Relaxed structures from a DFT study of an adlayer of MoCp on Mo/N-terminated β-Mo2N(001)

They can include metastable forms and reference structures, such as a clean host or a free molecule. Learned potentials proposed many of the starting structures, and made any amorphous part.

A slab (C30H30Mo114N54), relaxed in rev-vdW-DF2 with the first 108 atoms held:
228
Lattice="12.7318 0 0 0 12.7318 0 0 0 30" pbc="T T F"
Mo 2.132 0 6
Mo 6.376 0 6
Mo 10.62 0 6
Mo 2.132 4.244 6
Mo 6.376 4.244 6
Mo 10.62 4.244 6
Mo 2.132 8.488 6
Mo 6.376 8.488 6
Mo 10.62 8.488 6
N 0.01 0 6.094
N 4.254 0 6.094
N 8.498 0 6.094
N 0.01 4.244 6.094
N 4.254 4.244 6.094
N 8.498 4.244 6.094
N 0.01 8.488 6.094
N 4.254 8.488 6.094
N 8.498 8.488 6.094
Mo 0.01 2.122 6.189
Mo 4.254 2.122 6.189
Mo 8.498 2.122 6.189
Mo 0.01 6.366 6.189
Mo 4.254 6.366 6.189
Mo 8.498 6.366 6.189
Mo 0.01 10.61 6.189
Mo 4.254 10.61 6.189
Mo 8.498 10.61 6.189
Mo 2.132 2.122 7.997
Mo 6.376 2.122 7.997
Mo 10.62 2.122 7.997
Mo 2.132 6.366 7.997
Mo 6.376 6.366 7.997
Mo 10.62 6.366 7.997
Mo 2.132 10.61 7.997
Mo 6.376 10.61 7.997
Mo 10.62 10.61 7.997
N 2.132 0 8.091
N 6.376 0 8.091
N 10.62 0 8.091
N 2.132 4.244 8.091
N 6.376 4.244 8.091
N 10.62 4.244 8.091
N 2.132 8.488 8.091
N 6.376 8.488 8.091
N 10.62 8.488 8.091
Mo 0.01 0 8.185
Mo 4.254 0 8.185
Mo 8.498 0 8.185
Mo 0.01 4.244 8.185
Mo 4.254 4.244 8.185
Mo 8.498 4.244 8.185
Mo 0.01 8.488 8.185
Mo 4.254 8.488 8.185
Mo 8.498 8.488 8.185
Mo 0.01 2.122 9.993
Mo 4.254 2.122 9.993
Mo 8.498 2.122 9.993
Mo 0.01 6.366 9.993
Mo 4.254 6.366 9.993
Mo 8.498 6.366 9.993
Mo 0.01 10.61 9.993
Mo 4.254 10.61 9.993
Mo 8.498 10.61 9.993
N 2.132 2.122 10.088
N 6.376 2.122 10.088
N 10.62 2.122 10.088
N 2.132 6.366 10.088
N 6.376 6.366 10.088
N 10.62 6.366 10.088
N 2.132 10.61 10.088
N 6.376 10.61 10.088
N 10.62 10.61 10.088
Mo 2.132 0 10.182
Mo 6.376 0 10.182
Mo 10.62 0 10.182
Mo 2.132 4.244 10.182
Mo 6.376 4.244 10.182
Mo 10.62 4.244 10.182
Mo 2.132 8.488 10.182
Mo 6.376 8.488 10.182
Mo 10.62 8.488 10.182
Mo 0.01 0 11.99
Mo 4.254 0 11.99
Mo 8.498 0 11.99
Mo 0.01 4.244 11.99
Mo 4.254 4.244 11.99
Mo 8.498 4.244 11.99
Mo 0.01 8.488 11.99
Mo 4.254 8.488 11.99
Mo 8.498 8.488 11.99
N 0.01 2.122 12.084
N 4.254 2.122 12.084
N 8.498 2.122 12.084
N 0.01 6.366 12.084
N 4.254 6.366 12.084
N 8.498 6.366 12.084
N 0.01 10.61 12.084
N 4.254 10.61 12.084
N 8.498 10.61 12.084
Mo 2.132 2.122 12.178
Mo 6.376 2.122 12.178
Mo 10.62 2.122 12.178
Mo 2.132 6.366 12.178
Mo 6.376 6.366 12.178
Mo 10.62 6.366 12.178
Mo 2.132 10.61 12.178
Mo 6.376 10.61 12.178
Mo 10.62 10.61 12.178
Mo 6.381 4.319 13.924
N 0.013 8.472 14.029
N 4.261 8.487 14.017
N 8.506 8.487 14.047
Mo 10.628 8.484 13.981
Mo 6.379 12.645 14.05
N 8.514 12.723 14.047
N 0.017 0 14.067
Mo 10.628 0.059 14.121
N 0.009 4.227 14.053
N 4.26 4.237 14.065
N 8.501 4.248 14.08
Mo 10.628 4.212 14.147
Mo 2.129 8.47 14.08
Mo 6.393 8.505 14.091
N 4.25 12.72 14.054
Mo 2.123 0 14.188
Mo 0.007 2.106 14.232
Mo 4.132 2.12 14.22
Mo 8.607 2.127 14.231
Mo 2.122 4.253 14.157
Mo 0.03 6.351 14.233
Mo 4.276 6.35 14.226
Mo 8.453 6.354 14.237
Mo 0.003 10.603 14.237
Mo 4.332 10.601 14.229
Mo 8.419 10.589 14.239
Mo 2.23 2.121 16.029
Mo 6.383 2.143 16.015
N 6.367 4.232 15.963
Mo 6.358 6.343 16.012
Mo 2.046 6.363 16.05
Mo 4.277 8.439 15.989
N 10.574 8.473 16.016
Mo 6.366 10.583 15.956
Mo 4.263 0.101 16.096
Mo 8.443 0.102 16.092
Mo 10.498 2.108 16.052
Mo 4.147 4.173 16.114
Mo 12.705 4.346 16.118
Mo 10.673 6.372 16.087
Mo 8.42 8.396 16.067
Mo 0.089 8.471 16.113
Mo 2.102 10.599 16.07
Mo 10.68 10.591 16.051
Mo 12.685 12.545 16.099
Mo 8.558 4.165 16.16
N 2.205 8.467 16.194
N 6.353 12.621 16.152
N 2.093 0.017 16.299
N 10.586 -0.001 16.257
N 2.08 4.232 16.305
N 10.624 4.225 16.3
N 6.345 8.489 16.317
H 3.086 10.566 17.921
Mo 8.045 2.091 17.99
Mo 4.952 2.171 18.029
H 0.037 3.45 18.039
Mo 6.238 4.475 17.985
Mo 12.64 6.613 17.968
Mo 12.699 10.169 17.983
Mo 10.459 8.701 18.05
H 3.718 12.162 18.233
H 6.061 7.515 18.29
H 1.922 1.531 18.507
C 2.137 10.441 18.517
H 8.488 10.932 18.533
H 10.122 12.569 18.537
C 0.027 4.451 18.552
H 11.12 2.321 18.697
C 3.86 0.36 18.791
H 2.232 8.212 18.781
H 2.231 4.791 18.867
C 6.09 6.607 18.885
C 9.636 0.669 19.037
C 2.915 1.443 18.955
H 10.575 4.778 18.987
H 7.512 8.487 18.975
C 10.149 2.003 19.074
C 1.21 5.054 19.127
H 3.91 6.175 19.1
C 1.799 9.164 19.082
C 8.977 10.16 19.122
H 1.474 12.515 19.149
C 11.605 5.026 19.211
H 8.265 6.188 19.181
C 8.477 8.84 19.307
C 1.417 11.448 19.27
C 4.935 5.918 19.353
C 7.238 5.959 19.439
C 4.932 0.561 19.71
C 8.45 0.627 19.817
C 10.211 10.272 19.826
C 9.255 2.785 19.874
H 5.769 12.619 19.856
C 3.438 2.303 19.955
H 10.783 11.183 19.951
H 7.846 12.475 20
C 0.776 5.988 20.102
C 9.413 8.136 20.125
C 0.873 9.39 20.133
H 9.384 3.823 20.153
C 5.367 4.884 20.227
C 12.083 5.97 20.166
C 8.213 1.926 20.335
H 2.957 3.213 20.302
C 6.783 4.906 20.276
C 0.651 10.784 20.254
C 4.669 1.769 20.416
H 9.319 7.12 20.49
C 10.464 9.02 20.452
H 1.431 6.626 20.692
H 4.722 4.247 20.814
H 11.475 6.56 20.843
H 0.443 8.617 20.756
H 7.404 4.261 20.884
H 7.396 2.2 20.992
H 12.727 11.268 20.974
H 11.287 8.798 21.119
H 5.293 2.193 21.197

A slab (C35H35Mo115N54), relaxed in rev-vdW-DF2 with the first 108 atoms held:
239
Lattice="12.7318 0 0 0 12.7318 0 0 0 30" pbc="T T F"
Mo 2.132 0 6
Mo 6.376 0 6
Mo 10.62 0 6
Mo 2.132 4.244 6
Mo 6.376 4.244 6
Mo 10.62 4.244 6
Mo 2.132 8.488 6
Mo 6.376 8.488 6
Mo 10.62 8.488 6
N 0.01 0 6.094
N 4.254 0 6.094
N 8.498 0 6.094
N 0.01 4.244 6.094
N 4.254 4.244 6.094
N 8.498 4.244 6.094
N 0.01 8.488 6.094
N 4.254 8.488 6.094
N 8.498 8.488 6.094
Mo 0.01 2.122 6.189
Mo 4.254 2.122 6.189
Mo 8.498 2.122 6.189
Mo 0.01 6.366 6.189
Mo 4.254 6.366 6.189
Mo 8.498 6.366 6.189
Mo 0.01 10.61 6.189
Mo 4.254 10.61 6.189
Mo 8.498 10.61 6.189
Mo 2.132 2.122 7.997
Mo 6.376 2.122 7.997
Mo 10.62 2.122 7.997
Mo 2.132 6.366 7.997
Mo 6.376 6.366 7.997
Mo 10.62 6.366 7.997
Mo 2.132 10.61 7.997
Mo 6.376 10.61 7.997
Mo 10.62 10.61 7.997
N 2.132 0 8.091
N 6.376 0 8.091
N 10.62 0 8.091
N 2.132 4.244 8.091
N 6.376 4.244 8.091
N 10.62 4.244 8.091
N 2.132 8.488 8.091
N 6.376 8.488 8.091
N 10.62 8.488 8.091
Mo 0.01 0 8.185
Mo 4.254 0 8.185
Mo 8.498 0 8.185
Mo 0.01 4.244 8.185
Mo 4.254 4.244 8.185
Mo 8.498 4.244 8.185
Mo 0.01 8.488 8.185
Mo 4.254 8.488 8.185
Mo 8.498 8.488 8.185
Mo 0.01 2.122 9.993
Mo 4.254 2.122 9.993
Mo 8.498 2.122 9.993
Mo 0.01 6.366 9.993
Mo 4.254 6.366 9.993
Mo 8.498 6.366 9.993
Mo 0.01 10.61 9.993
Mo 4.254 10.61 9.993
Mo 8.498 10.61 9.993
N 2.132 2.122 10.088
N 6.376 2.122 10.088
N 10.62 2.122 10.088
N 2.132 6.366 10.088
N 6.376 6.366 10.088
N 10.62 6.366 10.088
N 2.132 10.61 10.088
N 6.376 10.61 10.088
N 10.62 10.61 10.088
Mo 2.132 0 10.182
Mo 6.376 0 10.182
Mo 10.62 0 10.182
Mo 2.132 4.244 10.182
Mo 6.376 4.244 10.182
Mo 10.62 4.244 10.182
Mo 2.132 8.488 10.182
Mo 6.376 8.488 10.182
Mo 10.62 8.488 10.182
Mo 0.01 0 11.99
Mo 4.254 0 11.99
Mo 8.498 0 11.99
Mo 0.01 4.244 11.99
Mo 4.254 4.244 11.99
Mo 8.498 4.244 11.99
Mo 0.01 8.488 11.99
Mo 4.254 8.488 11.99
Mo 8.498 8.488 11.99
N 0.01 2.122 12.084
N 4.254 2.122 12.084
N 8.498 2.122 12.084
N 0.01 6.366 12.084
N 4.254 6.366 12.084
N 8.498 6.366 12.084
N 0.01 10.61 12.084
N 4.254 10.61 12.084
N 8.498 10.61 12.084
Mo 2.132 2.122 12.178
Mo 6.376 2.122 12.178
Mo 10.62 2.122 12.178
Mo 2.132 6.366 12.178
Mo 6.376 6.366 12.178
Mo 10.62 6.366 12.178
Mo 2.132 10.61 12.178
Mo 6.376 10.61 12.178
Mo 10.62 10.61 12.178
Mo 10.624 8.453 13.898
N 0.012 0.009 14.024
N 4.262 0.006 14.036
Mo 10.623 0.08 14.01
N 0.001 4.239 14.032
Mo 6.372 4.293 14.019
N 4.256 8.487 13.998
Mo 6.365 8.504 13.999
Mo 2.123 0.008 14.071
N 4.256 4.241 14.088
N 8.495 4.236 14.057
Mo 10.617 4.196 14.128
Mo 2.115 4.256 14.088
N 0.001 8.479 14.055
Mo 2.155 8.488 14.051
N 8.508 8.475 14.096
Mo 6.382 12.666 14.113
N 8.504 12.71 14.056
Mo 4.166 2.125 14.23
Mo 8.577 2.133 14.241
Mo 12.708 2.121 14.184
Mo 0 6.366 14.222
Mo 4.28 6.35 14.222
Mo 8.508 6.377 14.243
Mo 0.076 10.604 14.221
Mo 4.315 10.624 14.186
Mo 8.392 10.568 14.248
N 10.659 8.502 15.948
Mo 6.436 10.578 15.936
Mo 2.218 2.116 16.03
Mo 10.508 2.119 16.043
Mo 10.676 6.368 16.017
Mo 4.28 8.422 16.049
Mo 2.008 10.62 16.006
Mo 10.712 10.623 16.028
Mo 12.71 12.616 16.045
N 10.592 0.009 16.069
Mo 4.288 0.091 16.085
Mo 8.436 0.088 16.118
N 6.367 4.224 16.098
Mo 8.553 4.244 16.133
Mo 12.69 4.328 16.081
Mo 2.12 6.372 16.11
Mo 6.338 6.376 16.088
Mo 0.159 8.48 16.145
N 6.408 8.512 16.119
Mo 6.392 2.119 16.184
N 2.026 4.218 16.203
Mo 4.094 4.247 16.202
Mo 8.536 8.429 16.229
N 2.212 8.526 16.152
N 6.349 12.62 16.241
N 2.116 12.728 16.152
N 10.616 4.244 16.274
Mo 4.371 6.375 17.732
H 3.877 9.511 17.689
Mo 4.269 2.161 17.89
Mo 8.234 2.155 17.894
Mo 12.649 6.497 17.877
Mo 12.513 10.511 17.889
H 3.65 11.811 17.942
H 7.744 8.088 17.994
Mo 10.75 8.535 17.959
H 9.351 12.022 18.046
H 11.272 1.22 18.072
H 12.644 3.337 18.076
Mo 6.22 4.312 18.141
H 1.577 0.816 18.374
C 4.208 8.668 18.392
C 3.71 0.058 18.478
C 9.232 0.289 18.522
C 10.27 1.327 18.536
C 12.666 4.327 18.59
C 8.615 8.492 18.627
C 2.578 0.924 18.779
H 2.139 4.618 18.919
H 10.487 4.761 18.932
H 2.172 7.873 18.867
H 6.194 9.542 18.972
H 8.06 10.623 19.05
C 1.118 4.913 19.163
C 11.52 4.991 19.173
C 3.168 8.107 19.239
H 9.32 6.463 19.268
C 5.267 9.074 19.286
C 4.744 0.353 19.428
C 8.442 9.68 19.433
C 9.237 7.517 19.518
H 5.704 12.583 19.462
C 8.356 0.555 19.634
H 7.164 6.856 19.616
C 10.01 2.164 19.67
H 0.106 0.324 19.764
C 5.326 5.614 19.8
C 6.73 5.888 19.811
C 0.021 11.974 19.802
C 2.96 1.745 19.877
H 4.526 6.384 19.858
C 1.102 11.04 19.884
H 2.162 11.273 19.875
C 11.533 11.253 19.893
H 10.535 11.673 19.917
H 10.623 2.995 19.999
C 0.547 9.747 20.03
C 11.856 9.86 19.991
H 7.527 12.665 19.955
C 0.7 5.929 20.06
C 12.006 5.97 20.087
C 5.127 4.266 20.23
C 7.397 4.698 20.189
H 1.099 8.83 20.158
C 4.278 1.377 20.27
C 8.851 1.697 20.316
H 8.47 4.567 20.284
H 11.164 9.054 20.26
H 2.331 2.493 20.356
C 6.41 3.702 20.447
H 4.16 3.831 20.434
H 1.359 6.567 20.643
C 3.597 8.211 20.577
C 4.888 8.798 20.596
H 11.41 6.622 20.714
H 6.6 2.688 20.765
C 9.269 8.074 20.825
C 8.794 9.398 20.76
H 4.824 1.81 21.101
H 8.433 2.131 21.219
H 3.046 7.883 21.459
H 5.499 8.969 21.483
H 8.782 10.11 21.584
H 9.626 7.572 21.724

A slab (C35H35Mo115N54), relaxed in rev-vdW-DF2 with the first 108 atoms held:
239
Lattice="12.7318 0 0 0 12.7318 0 0 0 30" pbc="T T F"
Mo 2.132 0 6
Mo 6.376 0 6
Mo 10.62 0 6
Mo 2.132 4.244 6
Mo 6.376 4.244 6
Mo 10.62 4.244 6
Mo 2.132 8.488 6
Mo 6.376 8.488 6
Mo 10.62 8.488 6
N 0.01 0 6.094
N 4.254 0 6.094
N 8.498 0 6.094
N 0.01 4.244 6.094
N 4.254 4.244 6.094
N 8.498 4.244 6.094
N 0.01 8.488 6.094
N 4.254 8.488 6.094
N 8.498 8.488 6.094
Mo 0.01 2.122 6.189
Mo 4.254 2.122 6.189
Mo 8.498 2.122 6.189
Mo 0.01 6.366 6.189
Mo 4.254 6.366 6.189
Mo 8.498 6.366 6.189
Mo 0.01 10.61 6.189
Mo 4.254 10.61 6.189
Mo 8.498 10.61 6.189
Mo 2.132 2.122 7.997
Mo 6.376 2.122 7.997
Mo 10.62 2.122 7.997
Mo 2.132 6.366 7.997
Mo 6.376 6.366 7.997
Mo 10.62 6.366 7.997
Mo 2.132 10.61 7.997
Mo 6.376 10.61 7.997
Mo 10.62 10.61 7.997
N 2.132 0 8.091
N 6.376 0 8.091
N 10.62 0 8.091
N 2.132 4.244 8.091
N 6.376 4.244 8.091
N 10.62 4.244 8.091
N 2.132 8.488 8.091
N 6.376 8.488 8.091
N 10.62 8.488 8.091
Mo 0.01 0 8.185
Mo 4.254 0 8.185
Mo 8.498 0 8.185
Mo 0.01 4.244 8.185
Mo 4.254 4.244 8.185
Mo 8.498 4.244 8.185
Mo 0.01 8.488 8.185
Mo 4.254 8.488 8.185
Mo 8.498 8.488 8.185
Mo 0.01 2.122 9.993
Mo 4.254 2.122 9.993
Mo 8.498 2.122 9.993
Mo 0.01 6.366 9.993
Mo 4.254 6.366 9.993
Mo 8.498 6.366 9.993
Mo 0.01 10.61 9.993
Mo 4.254 10.61 9.993
Mo 8.498 10.61 9.993
N 2.132 2.122 10.088
N 6.376 2.122 10.088
N 10.62 2.122 10.088
N 2.132 6.366 10.088
N 6.376 6.366 10.088
N 10.62 6.366 10.088
N 2.132 10.61 10.088
N 6.376 10.61 10.088
N 10.62 10.61 10.088
Mo 2.132 0 10.182
Mo 6.376 0 10.182
Mo 10.62 0 10.182
Mo 2.132 4.244 10.182
Mo 6.376 4.244 10.182
Mo 10.62 4.244 10.182
Mo 2.132 8.488 10.182
Mo 6.376 8.488 10.182
Mo 10.62 8.488 10.182
Mo 0.01 0 11.99
Mo 4.254 0 11.99
Mo 8.498 0 11.99
Mo 0.01 4.244 11.99
Mo 4.254 4.244 11.99
Mo 8.498 4.244 11.99
Mo 0.01 8.488 11.99
Mo 4.254 8.488 11.99
Mo 8.498 8.488 11.99
N 0.01 2.122 12.084
N 4.254 2.122 12.084
N 8.498 2.122 12.084
N 0.01 6.366 12.084
N 4.254 6.366 12.084
N 8.498 6.366 12.084
N 0.01 10.61 12.084
N 4.254 10.61 12.084
N 8.498 10.61 12.084
Mo 2.132 2.122 12.178
Mo 6.376 2.122 12.178
Mo 10.62 2.122 12.178
Mo 2.132 6.366 12.178
Mo 6.376 6.366 12.178
Mo 10.62 6.366 12.178
Mo 2.132 10.61 12.178
Mo 6.376 10.61 12.178
Mo 10.62 10.61 12.178
Mo 2.118 4.276 13.931
Mo 10.614 8.548 13.944
N 4.251 0.01 14.027
Mo 10.622 4.208 13.968
N 4.245 8.477 14.032
N 8.487 8.473 14.033
N 0.007 12.713 14.036
Mo 2.125 12.716 14.034
Mo 6.368 0.048 14.074
N -0.001 4.246 14.071
N 4.253 4.237 14.061
N 8.51 4.224 14.1
Mo 6.372 8.441 14.058
Mo 2.147 8.496 14.1
N 12.73 8.471 14.059
N 8.499 12.722 14.05
Mo 10.635 12.717 14.081
Mo 0.016 2.138 14.224
Mo 4.288 2.126 14.222
Mo 6.397 4.246 14.186
Mo 4.22 6.334 14.239
Mo 8.458 6.348 14.223
Mo 0.1 6.352 14.238
Mo 4.231 10.61 14.241
Mo 8.556 10.603 14.203
Mo 12.716 10.583 14.235
Mo 8.447 2.114 14.257
Mo 2.055 2.12 16.01
N 2.093 4.206 15.957
Mo 2.08 6.322 16.038
N 10.638 8.379 15.961
Mo 2.173 10.608 16.029
Mo 6.28 10.603 16.026
Mo 10.581 10.553 16.002
Mo 0.003 0.113 16.1
Mo 8.563 0.084 16.105
Mo 6.485 2.112 16.084
Mo 4.289 4.161 16.096
N 10.574 4.192 16.081
Mo 10.496 6.322 16.142
Mo 6.449 6.394 16.066
Mo 0.092 8.406 16.091
Mo 8.49 8.41 16.08
Mo 4.207 8.53 16.067
N 6.377 8.496 16.137
Mo 4.273 12.64 16.072
N 2.125 12.72 16.114
N 6.405 12.726 16.143
Mo 10.605 2.067 16.171
Mo 12.709 4.164 16.203
Mo 8.376 4.296 16.186
N 10.645 12.611 16.221
N 2.127 8.421 16.324
N 6.301 4.245 16.38
Mo 4.247 10.572 17.721
Mo 8.652 2.112 17.911
Mo 2.355 4.37 17.946
H 5.62 6.724 17.871
Mo 10.786 8.71 17.93
H 0.338 11.961 17.89
Mo 0.3 2.351 18.036
Mo 8.796 6.608 18.038
Mo 10.588 4.207 18.132
H 5.646 1.185 18.208
H 2.693 0.47 18.331
H 6.91 9.034 18.334
H 7.554 11.956 18.257
C 6.612 6.795 18.422
H 11.005 11.631 18.408
C 0.455 0.192 18.473
H 5.25 4.716 18.477
H 3.718 6.992 18.596
H 0.607 10.171 18.643
C 7.652 0.223 18.71
C 6.639 1.268 18.679
C 1.754 0.732 18.807
C 7.167 8.082 18.791
C 11.157 10.704 18.945
C 4.315 4.849 18.995
C 3.516 6.037 19.073
H 12.504 6.142 19.144
C 12.37 9.95 19.083
H 11.211 0.461 19.535
C 12.276 0.63 19.505
H 6.848 4.801 19.463
C 7.019 5.866 19.454
C 11.808 5.442 19.592
H 2.422 8.758 19.556
C 8.596 0.576 19.729
C 6.979 2.22 19.692
C 3.193 9.515 19.678
C 10.154 10.056 19.724
C 3.693 3.852 19.799
H 5.062 8.303 19.764
C 4.588 9.277 19.756
H 9.127 10.394 19.819
C 2.978 10.911 19.776
H 2.011 11.399 19.798
H 4.069 2.842 19.935
C 12.068 4.079 19.915
C 10.439 5.694 19.894
C 2.412 5.757 19.923
H 10.03 6.704 19.935
C 12.101 8.85 19.942
C 5.247 10.534 19.876
C 4.245 11.553 19.888
C 1.625 1.429 20.034
H 6.384 3.083 19.973
H 0.34 3.666 19.951
C 7.809 7.931 20.045
H 6.315 10.697 19.997
H 4.423 12.618 20.019
H 9.433 12.7 20.057
H 1.63 6.455 20.204
C 8.174 1.797 20.315
H 0.086 8.099 20.259
C 10.857 3.489 20.389
C 2.53 4.422 20.383
C 9.855 4.479 20.373
C 10.748 8.925 20.352
C 0.289 1.335 20.468
C 7.685 6.592 20.457
H 2.436 1.873 20.596
H 8.237 8.73 20.637
H 10.725 2.461 20.696
H 8.824 4.336 20.66
H 8.662 2.294 21.148
H 1.873 3.947 21.104
H 10.279 8.263 21.071
H 12.626 1.792 21.372
H 8.103 6.182 21.373

A slab (C35H35Mo115N54), relaxed in rev-vdW-DF2 with the first 108 atoms held:
239
Lattice="12.7318 0 0 0 12.7318 0 0 0 30" pbc="T T F"
Mo 2.132 0 6
Mo 6.376 0 6
Mo 10.62 0 6
Mo 2.132 4.244 6
Mo 6.376 4.244 6
Mo 10.62 4.244 6
Mo 2.132 8.488 6
Mo 6.376 8.488 6
Mo 10.62 8.488 6
N 0.01 0 6.094
N 4.254 0 6.094
N 8.498 0 6.094
N 0.01 4.244 6.094
N 4.254 4.244 6.094
N 8.498 4.244 6.094
N 0.01 8.488 6.094
N 4.254 8.488 6.094
N 8.498 8.488 6.094
Mo 0.01 2.122 6.189
Mo 4.254 2.122 6.189
Mo 8.498 2.122 6.189
Mo 0.01 6.366 6.189
Mo 4.254 6.366 6.189
Mo 8.498 6.366 6.189
Mo 0.01 10.61 6.189
Mo 4.254 10.61 6.189
Mo 8.498 10.61 6.189
Mo 2.132 2.122 7.997
Mo 6.376 2.122 7.997
Mo 10.62 2.122 7.997
Mo 2.132 6.366 7.997
Mo 6.376 6.366 7.997
Mo 10.62 6.366 7.997
Mo 2.132 10.61 7.997
Mo 6.376 10.61 7.997
Mo 10.62 10.61 7.997
N 2.132 0 8.091
N 6.376 0 8.091
N 10.62 0 8.091
N 2.132 4.244 8.091
N 6.376 4.244 8.091
N 10.62 4.244 8.091
N 2.132 8.488 8.091
N 6.376 8.488 8.091
N 10.62 8.488 8.091
Mo 0.01 0 8.185
Mo 4.254 0 8.185
Mo 8.498 0 8.185
Mo 0.01 4.244 8.185
Mo 4.254 4.244 8.185
Mo 8.498 4.244 8.185
Mo 0.01 8.488 8.185
Mo 4.254 8.488 8.185
Mo 8.498 8.488 8.185
Mo 0.01 2.122 9.993
Mo 4.254 2.122 9.993
Mo 8.498 2.122 9.993
Mo 0.01 6.366 9.993
Mo 4.254 6.366 9.993
Mo 8.498 6.366 9.993
Mo 0.01 10.61 9.993
Mo 4.254 10.61 9.993
Mo 8.498 10.61 9.993
N 2.132 2.122 10.088
N 6.376 2.122 10.088
N 10.62 2.122 10.088
N 2.132 6.366 10.088
N 6.376 6.366 10.088
N 10.62 6.366 10.088
N 2.132 10.61 10.088
N 6.376 10.61 10.088
N 10.62 10.61 10.088
Mo 2.132 0 10.182
Mo 6.376 0 10.182
Mo 10.62 0 10.182
Mo 2.132 4.244 10.182
Mo 6.376 4.244 10.182
Mo 10.62 4.244 10.182
Mo 2.132 8.488 10.182
Mo 6.376 8.488 10.182
Mo 10.62 8.488 10.182
Mo 0.01 0 11.99
Mo 4.254 0 11.99
Mo 8.498 0 11.99
Mo 0.01 4.244 11.99
Mo 4.254 4.244 11.99
Mo 8.498 4.244 11.99
Mo 0.01 8.488 11.99
Mo 4.254 8.488 11.99
Mo 8.498 8.488 11.99
N 0.01 2.122 12.084
N 4.254 2.122 12.084
N 8.498 2.122 12.084
N 0.01 6.366 12.084
N 4.254 6.366 12.084
N 8.498 6.366 12.084
N 0.01 10.61 12.084
N 4.254 10.61 12.084
N 8.498 10.61 12.084
Mo 2.132 2.122 12.178
Mo 6.376 2.122 12.178
Mo 10.62 2.122 12.178
Mo 2.132 6.366 12.178
Mo 6.376 6.366 12.178
Mo 10.62 6.366 12.178
Mo 2.132 10.61 12.178
Mo 6.376 10.61 12.178
Mo 10.62 10.61 12.178
Mo 10.624 8.453 13.898
N 0.012 0.009 14.024
N 4.263 0.006 14.035
Mo 10.624 0.08 14.009
N 0.002 4.239 14.033
Mo 6.372 4.293 14.018
N 4.257 8.487 13.999
Mo 6.365 8.504 13.998
Mo 2.123 0.008 14.072
N 4.256 4.24 14.089
N 8.496 4.237 14.057
Mo 10.617 4.197 14.128
Mo 2.115 4.256 14.09
N 0.001 8.479 14.055
Mo 2.156 8.488 14.052
N 8.508 8.475 14.095
Mo 6.383 12.666 14.113
N 8.505 12.71 14.056
Mo 4.167 2.125 14.23
Mo 8.578 2.133 14.241
Mo 12.71 2.121 14.184
Mo 0 6.367 14.222
Mo 4.28 6.35 14.222
Mo 8.508 6.377 14.243
Mo 0.077 10.604 14.221
Mo 4.315 10.623 14.186
Mo 8.392 10.569 14.248
N 10.659 8.503 15.948
Mo 6.436 10.577 15.936
Mo 2.219 2.116 16.033
Mo 10.51 2.118 16.043
Mo 10.677 6.369 16.017
Mo 4.279 8.421 16.05
Mo 2.009 10.621 16.006
Mo 10.713 10.623 16.028
Mo 12.711 12.618 16.045
N 10.593 0.009 16.067
Mo 4.29 0.09 16.085
Mo 8.437 0.089 16.118
N 6.368 4.223 16.097
Mo 8.555 4.244 16.132
Mo 12.69 4.329 16.081
Mo 2.121 6.371 16.111
Mo 6.337 6.376 16.088
Mo 0.16 8.48 16.144
N 6.408 8.511 16.118
Mo 6.394 2.119 16.185
N 2.026 4.217 16.206
Mo 4.095 4.247 16.202
Mo 8.536 8.43 16.229
N 2.211 8.525 16.153
N 6.351 12.619 16.241
N 2.117 12.727 16.154
N 10.616 4.244 16.273
Mo 4.373 6.373 17.733
H 3.872 9.508 17.691
Mo 4.274 2.158 17.89
Mo 8.239 2.155 17.893
Mo 12.648 6.5 17.878
Mo 12.513 10.511 17.889
H 3.666 11.805 17.938
H 7.744 8.094 17.994
Mo 10.749 8.539 17.959
H 9.362 12.024 18.05
H 11.28 1.222 18.062
H 12.635 3.341 18.08
Mo 6.223 4.311 18.14
H 1.589 0.803 18.385
C 4.206 8.666 18.394
C 3.725 0.051 18.477
C 9.243 0.293 18.523
C 10.279 1.332 18.529
C 12.658 4.331 18.593
C 8.612 8.504 18.625
C 2.593 0.912 18.785
H 2.132 4.617 18.927
H 10.479 4.772 18.929
H 2.173 7.862 18.871
H 6.189 9.547 18.973
H 8.053 10.635 19.032
C 1.111 4.914 19.168
C 11.513 5 19.172
C 3.169 8.099 19.241
H 9.318 6.479 19.283
C 5.265 9.074 19.287
C 4.764 0.347 19.421
C 8.436 9.696 19.423
C 9.233 7.535 19.526
H 5.725 12.58 19.451
C 8.372 0.561 19.638
H 7.163 6.858 19.613
C 10.025 2.171 19.662
H 0.112 0.324 19.764
C 5.33 5.609 19.801
C 6.733 5.889 19.808
C 0.026 11.974 19.802
C 2.978 1.732 19.883
H 4.527 6.376 19.861
C 1.105 11.038 19.883
H 2.166 11.268 19.873
C 11.537 11.255 19.894
H 10.54 11.676 19.918
H 10.64 3.002 19.987
C 0.548 9.746 20.028
C 11.857 9.862 19.991
H 7.545 12.671 19.966
C 0.693 5.932 20.063
C 12 5.978 20.086
C 5.137 4.261 20.231
C 7.406 4.701 20.184
H 1.098 8.828 20.155
C 4.299 1.368 20.268
C 8.87 1.705 20.315
H 8.48 4.574 20.276
H 11.163 9.057 20.259
H 2.349 2.478 20.367
C 6.423 3.701 20.445
H 4.173 3.821 20.438
H 1.352 6.569 20.647
C 3.599 8.204 20.579
C 4.888 8.796 20.598
H 11.403 6.631 20.712
H 6.618 2.688 20.763
C 9.261 8.102 20.828
C 8.786 9.425 20.752
H 4.849 1.801 21.097
H 8.456 2.141 21.22
H 3.049 7.873 21.462
H 5.498 8.969 21.483
H 8.771 10.143 21.572
H 9.617 7.606 21.732
